Relaxed structures from a DFT study of the reaction C2H2* → 2 CH* on Rh(111) precovered with 11.9 O per nm²

They can include metastable forms and reference structures, such as a clean host or a free molecule. Learned potentials proposed many of the starting structures, and made any amorphous part.

A slab (O12Rh64), relaxed in rev-vdW-DF2 with the first 32 atoms held:
76
Lattice="10.7803 0 0 -5.3901 9.336 0 0 0 22.5" pbc="T T F"
Rh 0 1.556 6
Rh 2.695 1.556 6
Rh 5.39 1.556 6
Rh 8.085 1.556 6
Rh -1.347 3.89 6
Rh 1.347 3.89 6
Rh 4.043 3.89 6
Rh 6.738 3.89 6
Rh -2.695 6.224 6
Rh 0 6.224 6
Rh 2.695 6.224 6
Rh 5.39 6.224 6
Rh -4.043 8.558 6
Rh -1.348 8.558 6
Rh 1.348 8.558 6
Rh 4.043 8.558 6
Rh 1.347 0.778 8.2
Rh 4.043 0.778 8.2
Rh 6.738 0.778 8.2
Rh 9.433 0.778 8.2
Rh 0 3.112 8.2
Rh 2.695 3.112 8.2
Rh 5.39 3.112 8.2
Rh 8.085 3.112 8.2
Rh -1.347 5.446 8.2
Rh 1.347 5.446 8.2
Rh 4.043 5.446 8.2
Rh 6.738 5.446 8.2
Rh -2.695 7.78 8.2
Rh 0 7.78 8.2
Rh 2.695 7.78 8.2
Rh 5.39 7.78 8.2
Rh 8.087 4.657 10.345
Rh 5.398 0.004 10.374
Rh 10.774 0.001 10.372
Rh 1.347 2.332 10.376
Rh 4.047 2.332 10.377
Rh 6.744 2.319 10.372
Rh 9.428 2.319 10.371
Rh 0.006 4.674 10.365
Rh 2.697 4.662 10.389
Rh 5.388 4.672 10.363
Rh -1.335 7.005 10.364
Rh 1.359 7.003 10.381
Rh 4.034 7.001 10.38
Rh 6.73 7.006 10.362
Rh -2.691 9.328 10.374
Rh 2.694 9.318 10.389
Rh -1.445 3.938 12.548
Rh 6.819 3.937 12.549
Rh -2.702 6.171 12.493
Rh 8.076 1.593 12.62
Rh -0.09 6.214 12.613
Rh 5.461 6.211 12.61
Rh -3.999 8.497 12.601
Rh -1.407 8.498 12.599
Rh 2.685 1.547 12.664
Rh -0.04 1.57 12.722
Rh 5.412 1.571 12.728
Rh 1.291 3.906 12.704
Rh 4.08 3.904 12.701
Rh 2.684 6.224 12.76
Rh 1.294 8.545 12.812
Rh 4.071 8.547 12.792
O 1.363 0.702 13.831
O 4.008 0.702 13.829
O -0.194 3.221 13.844
O 5.566 3.223 13.845
O 6.776 0.855 13.898
O 9.378 0.851 13.893
O 2.687 3.101 13.851
O 1.222 5.461 13.867
O 4.151 5.459 13.864
O -0.187 7.692 13.895
O 5.556 7.691 13.886
O 2.691 7.764 13.935
